Relaxed structures: Immm Sr2PdO3(001) on P-3m1 HfS2(0001)

3 cells of Sr2PdO3(001) on 4 of HfS2(0001), with [100] along [11-20]; the film is strained by +5.0% and +3.2% in the plane and −1.6% along its normal. The learned potential PET-MAD placed the film on the substrate, for up to three pairs of terminations. DFT then relaxed up to 6 Å on each side of the interface, with the rest of the substrate held and the rest of the film rigid, and the same atoms of each slab alone.

The interface (16 Hf, 36 O, 12 Pd, 32 S and 24 Sr atoms), relaxed in r2SCAN+rVV10:
120
Lattice="3.6298 0 0 0 12.5741 0 0 0 60.48" pbc="T T F"
S 1.813 1.04 7.115
S 3.628 4.183 7.115
S 1.813 7.327 7.115
S 3.628 10.47 7.115
Hf 1.81 3.13 8.55
Hf 3.624 6.273 8.55
Hf 1.81 9.417 8.55
Hf 3.624 12.56 8.55
S 3.626 2.088 9.985
S 1.812 5.232 9.985
S 3.626 8.375 9.985
S 1.812 11.519 9.985
S 1.815 1.048 12.996
S 0 4.191 12.996
S 1.815 7.335 12.996
S 0 10.478 12.996
Hf 0 0 14.432
Hf 1.815 3.143 14.432
Hf 0 6.287 14.432
Hf 1.815 9.431 14.432
S 0 2.096 15.868
S 1.815 5.239 15.868
S 0 8.383 15.868
S 1.815 11.526 15.868
S 1.815 1.048 18.881
S 0 4.191 18.881
S 1.815 7.335 18.881
S 0 10.478 18.881
Hf 0 0 20.317
Hf 1.815 3.143 20.317
Hf 0 6.287 20.317
Hf 1.815 9.431 20.317
S 0 2.096 21.753
S 1.815 5.239 21.753
S 0 8.383 21.753
S 1.815 11.526 21.753
S 1.805 1.053 24.731
S 1.817 7.337 24.738
S 3.619 10.484 24.711
S 3.626 4.188 24.762
Hf 1.804 9.459 26.148
Hf 1.811 3.129 26.179
Hf 0.005 6.308 26.164
Hf 3.618 12.57 26.154
S 3.623 2.085 27.645
S 1.826 5.253 27.627
S 3.62 8.409 27.623
S 1.797 11.531 27.625
O 2.806 3.083 30.52
O 2.829 7.222 30.522
O 2.947 11.437 30.499
Sr 1.131 0.945 30.559
Sr 1 5.151 30.627
Sr 1.106 9.346 30.568
O 2.957 0.959 32.399
O 2.927 9.342 32.41
Pd 2.865 3.052 32.492
O 2.817 5.15 32.491
Pd 2.865 7.248 32.495
Pd 2.909 11.438 32.479
Sr 1.098 0.957 34.315
Sr 1.032 5.148 34.33
Sr 1.088 9.344 34.316
O 2.902 3.029 34.529
O 2.893 7.268 34.53
O 2.886 11.44 34.519
O 1.075 0.959 36.738
O 1.075 5.15 36.738
O 1.075 9.342 36.738
Sr 2.889 3.054 36.92
Sr 2.889 7.245 36.92
Sr 2.889 11.437 36.92
Pd 1.076 0.959 38.766
O 1.073 3.054 38.766
Pd 1.076 5.15 38.766
O 1.073 7.245 38.766
Pd 1.076 9.341 38.766
O 1.073 11.437 38.766
Sr 2.89 3.054 40.612
Sr 2.89 7.245 40.612
Sr 2.89 11.437 40.612
O 1.075 0.959 40.794
O 1.075 5.15 40.794
O 1.075 9.341 40.794
O 2.89 3.055 43.028
O 2.89 7.246 43.028
O 2.89 11.437 43.028
Sr 1.075 0.958 43.21
Sr 1.075 5.15 43.21
Sr 1.075 9.341 43.21
O 2.888 0.958 45.055
Pd 2.891 3.054 45.056
O 2.888 5.15 45.055
Pd 2.891 7.246 45.056
O 2.888 9.341 45.055
Pd 2.891 11.437 45.056
Sr 1.075 0.958 46.902
Sr 1.075 5.15 46.902
Sr 1.075 9.341 46.902
O 2.89 3.054 47.084
O 2.89 7.246 47.084
O 2.89 11.437 47.084
O 1.079 0.958 49.311
O 1.079 5.149 49.311
O 1.079 9.341 49.311
Sr 2.882 3.053 49.494
Sr 2.882 7.244 49.494
Sr 2.882 11.435 49.494
Pd 1.075 0.957 51.344
Pd 1.075 5.148 51.344
Pd 1.075 9.339 51.344
O 1.073 3.053 51.395
O 1.073 7.245 51.395
O 1.073 11.436 51.395
Sr 2.887 3.048 53.18
Sr 2.887 7.239 53.18
Sr 2.887 11.431 53.18
O 1.076 0.962 53.356
O 1.076 5.154 53.356
O 1.076 9.345 53.356

The strained slab of Immm Sr2PdO3(001) alone (36 O, 12 Pd and 24 Sr atoms), relaxed in r2SCAN+rVV10:
72
Lattice="3.6298 0 0 0 12.5741 0 0 0 36" pbc="T T F"
O 2.89 3.054 6.547
O 2.89 7.246 6.547
O 2.89 11.437 6.547
Sr 1.076 0.957 6.747
Sr 1.076 5.149 6.747
Sr 1.076 9.34 6.747
O 2.893 0.958 8.527
O 2.893 5.15 8.527
O 2.893 9.341 8.527
Pd 2.89 3.054 8.565
Pd 2.89 7.245 8.565
Pd 2.89 11.437 8.565
Sr 1.076 0.958 10.422
Sr 1.076 5.15 10.422
Sr 1.076 9.341 10.422
O 2.89 3.054 10.609
O 2.89 7.245 10.609
O 2.89 11.437 10.609
O 1.075 0.959 12.827
O 1.075 5.15 12.827
O 1.075 9.342 12.827
Sr 2.89 3.054 13.009
Sr 2.89 7.245 13.009
Sr 2.89 11.437 13.009
Pd 1.076 0.959 14.855
O 1.074 3.054 14.855
Pd 1.076 5.15 14.855
O 1.074 7.245 14.855
Pd 1.076 9.341 14.855
O 1.074 11.437 14.855
Sr 2.89 3.054 16.701
Sr 2.89 7.245 16.701
Sr 2.89 11.437 16.701
O 1.075 0.959 16.884
O 1.075 5.15 16.884
O 1.075 9.341 16.884
O 2.89 3.055 19.117
O 2.89 7.246 19.117
O 2.89 11.437 19.117
Sr 1.075 0.958 19.299
Sr 1.075 5.15 19.299
Sr 1.075 9.341 19.299
O 2.889 0.958 21.145
Pd 2.891 3.054 21.145
O 2.889 5.15 21.145
Pd 2.891 7.246 21.145
O 2.889 9.341 21.145
Pd 2.891 11.437 21.145
Sr 1.075 0.958 22.991
Sr 1.075 5.15 22.991
Sr 1.075 9.341 22.991
O 2.89 3.054 23.173
O 2.89 7.246 23.173
O 2.89 11.437 23.173
O 1.08 0.958 25.4
O 1.08 5.149 25.4
O 1.08 9.341 25.4
Sr 2.882 3.053 25.583
Sr 2.882 7.244 25.583
Sr 2.882 11.435 25.583
Pd 1.076 0.957 27.433
Pd 1.076 5.148 27.433
Pd 1.076 9.339 27.433
O 1.074 3.053 27.485
O 1.074 7.245 27.485
O 1.074 11.436 27.485
Sr 2.888 3.048 29.269
Sr 2.888 7.239 29.269
Sr 2.888 11.431 29.269
O 1.076 0.962 29.445
O 1.076 5.154 29.445
O 1.076 9.345 29.445
